Relaxed point defects in Nb2TeSe3I4 (Cm)

Each is one defect in a periodic cell, named by the atoms that it adds and removes. Nearby atoms may have rearranged, and its site needn't be the most stable one. Unless it was free, the lattice is the bulk crystal's, which may come from another functional.

One interstitial H atom (HI20Nb10Se15Te5, charge +1), loosely relaxed in r2SCAN+rVV10:
51
Lattice="0 -12.2007 0 -10.0363 0 7.0418 -7.8848 -6.1004 -7.1398" pbc="T T T"
Nb -7.918 -16.732 -7.08
Nb -7.911 -7.653 -7.082
H -8.55 -6.093 -6.353
I -10.199 -15.86 -5.468
I -6.616 -14.652 -5.484
I -6.624 -9.738 -5.47
I -10.188 -8.53 -5.483
Te -11.276 -12.193 -4.713
Te -7.447 -6.091 -4.49
Se -14.415 -12.185 -2.254
Se -7.232 -12.182 -2.24
Se -10.843 -6.081 -2.238
Se -3.618 -6.084 -2.189
I -8.488 -15.753 -1.72
I -12.048 -14.692 -1.728
I -12.071 -9.656 -1.725
I -4.882 -9.64 -1.699
I -8.456 -8.59 -1.719
I -4.856 -2.51 -1.699
Se -2.039 -12.187 -1.042
Se -16.299 -12.188 -0.949
Se -9.123 -12.185 -0.938
Se -12.722 -6.087 -0.924
Se -5.528 -6.09 -0.912
Nb -14.314 -13.674 -0.058
Nb -14.322 -10.705 -0.055
Nb -7.148 -13.673 -0.044
Nb -7.156 -10.701 -0.039
Nb -10.74 -7.572 -0.045
Nb -3.567 -7.577 0.007
Nb -10.751 -4.601 -0.041
Nb -3.577 -4.602 0.01
Se -15.922 -6.092 0.636
Se -12.288 -12.186 0.723
Se -5.115 -12.185 0.723
Se -8.702 -6.081 0.718
Se -1.537 -6.09 0.797
I -13.076 -15.834 1.609
I -9.478 -9.736 1.603
I -13.067 -8.553 1.596
I -5.889 -8.553 1.608
I -5.897 -3.629 1.618
I -9.469 -2.445 1.589
Te -14.134 -12.194 2.368
Te -6.951 -12.192 2.376
Te -10.533 -6.093 2.376
Se -10.045 -12.189 4.955
I -7.76 -9.679 5.421
I -11.285 -8.59 5.394
I -11.314 -3.563 5.401
I -7.745 -2.483 5.417

One interstitial H atom (HI20Nb10Se15Te5, charge -1), loosely relaxed in r2SCAN+rVV10:
51
Lattice="0 -12.2007 0 -10.0363 0 7.0418 -7.8848 -6.1004 -7.1398" pbc="T T T"
I -6.619 -14.803 -5.441
I -6.628 -9.676 -5.44
Te -11.293 -12.239 -4.714
Te -7.696 -6.138 -4.712
Se -7.243 -12.232 -2.285
Se -10.844 -6.129 -2.25
Se -14.441 -12.221 -2.196
Se -3.635 -6.129 -2.201
I -12.031 -14.861 -1.798
I -12.035 -9.607 -1.797
I -15.599 -15.804 -1.713
I -8.444 -15.82 -1.748
I -4.848 -9.685 -1.699
I -15.598 -8.657 -1.705
I -8.442 -8.642 -1.741
I -4.846 -2.573 -1.692
Se -9.17 -12.23 -0.962
Se -1.939 -12.232 -0.909
Se -12.703 -6.137 -0.9
Se -5.532 -6.131 -0.91
Se -16.251 -12.236 -0.773
Nb -17.891 -16.849 -0.086
Nb -7.169 -13.709 -0.081
Nb -7.169 -10.758 -0.08
Nb -17.89 -7.614 -0.09
Nb -10.711 -7.617 -0.06
Nb -10.718 -4.653 -0.056
Nb -14.191 -13.674 0.006
Nb -14.204 -10.789 0.017
Nb -3.562 -7.615 -0.004
Nb -3.563 -4.652 -0.001
Se -12.167 -12.232 0.511
Se -5.13 -12.233 0.696
Se -15.863 -6.133 0.709
Se -8.66 -6.128 0.676
Se -1.531 -6.135 0.814
I -9.446 -9.765 1.569
I -2.332 -9.794 1.621
I -12.987 -8.612 1.628
I -5.891 -8.604 1.594
I -12.994 -3.661 1.625
I -5.896 -3.663 1.595
I -9.446 -2.505 1.569
I -2.327 -2.479 1.619
Te -6.972 -12.238 2.347
Te -10.465 -6.143 2.367
Te -14.563 -12.247 2.52
H -13.024 -12.27 3.215
Se -10.068 -12.223 4.85
I -11.293 -8.625 5.395
I -11.295 -3.635 5.39

One interstitial H atom (HI20Nb10Se15Te5, atomic moments summing to 0.7 μB), loosely relaxed in r2SCAN+rVV10:
51
Lattice="0 -12.2007 0 -10.0363 0 7.0418 -7.8848 -6.1004 -7.1398" pbc="T T T"
I -6.601 -14.763 -5.452
I -6.618 -9.72 -5.452
Te -11.274 -12.24 -4.728
Te -7.689 -6.136 -4.713
Se -7.24 -12.23 -2.261
Se -14.459 -12.225 -2.206
Se -10.841 -6.131 -2.245
Se -3.639 -6.128 -2.211
I -8.459 -15.811 -1.733
I -12.035 -14.775 -1.732
I -12.041 -9.691 -1.73
I -4.86 -9.693 -1.706
I -15.6 -8.658 -1.714
I -8.454 -8.648 -1.726
I -4.853 -2.563 -1.7
Se -9.142 -12.234 -0.95
Se -1.938 -12.23 -0.909
Se -12.706 -6.135 -0.907
Se -5.533 -6.131 -0.915
Se -16.278 -12.238 -0.811
Nb -17.895 -16.848 -0.089
Nb -7.153 -13.714 -0.062
Nb -7.157 -10.754 -0.058
Nb -17.895 -7.614 -0.091
Nb -14.271 -13.737 -0.009
Nb -14.28 -10.733 -0.002
Nb -10.717 -7.619 -0.048
Nb -3.56 -7.616 -0.015
Nb -10.72 -4.651 -0.046
Nb -3.56 -4.651 -0.012
Se -12.242 -12.23 0.512
Se -5.115 -12.232 0.708
Se -15.864 -6.134 0.703
Se -8.672 -6.131 0.694
Se -1.527 -6.135 0.787
I -9.462 -9.775 1.588
I -2.315 -9.784 1.618
I -13.029 -8.599 1.611
I -5.881 -8.603 1.601
I -13.025 -3.672 1.61
I -5.885 -3.665 1.605
I -9.453 -2.499 1.581
I -2.312 -2.489 1.617
Te -6.953 -12.24 2.362
Te -10.483 -6.141 2.376
Te -14.42 -12.248 2.466
H -12.888 -12.258 3.198
Se -10.068 -12.226 4.85
I -7.717 -9.703 5.415
I -11.294 -8.631 5.38
I -11.297 -3.626 5.378
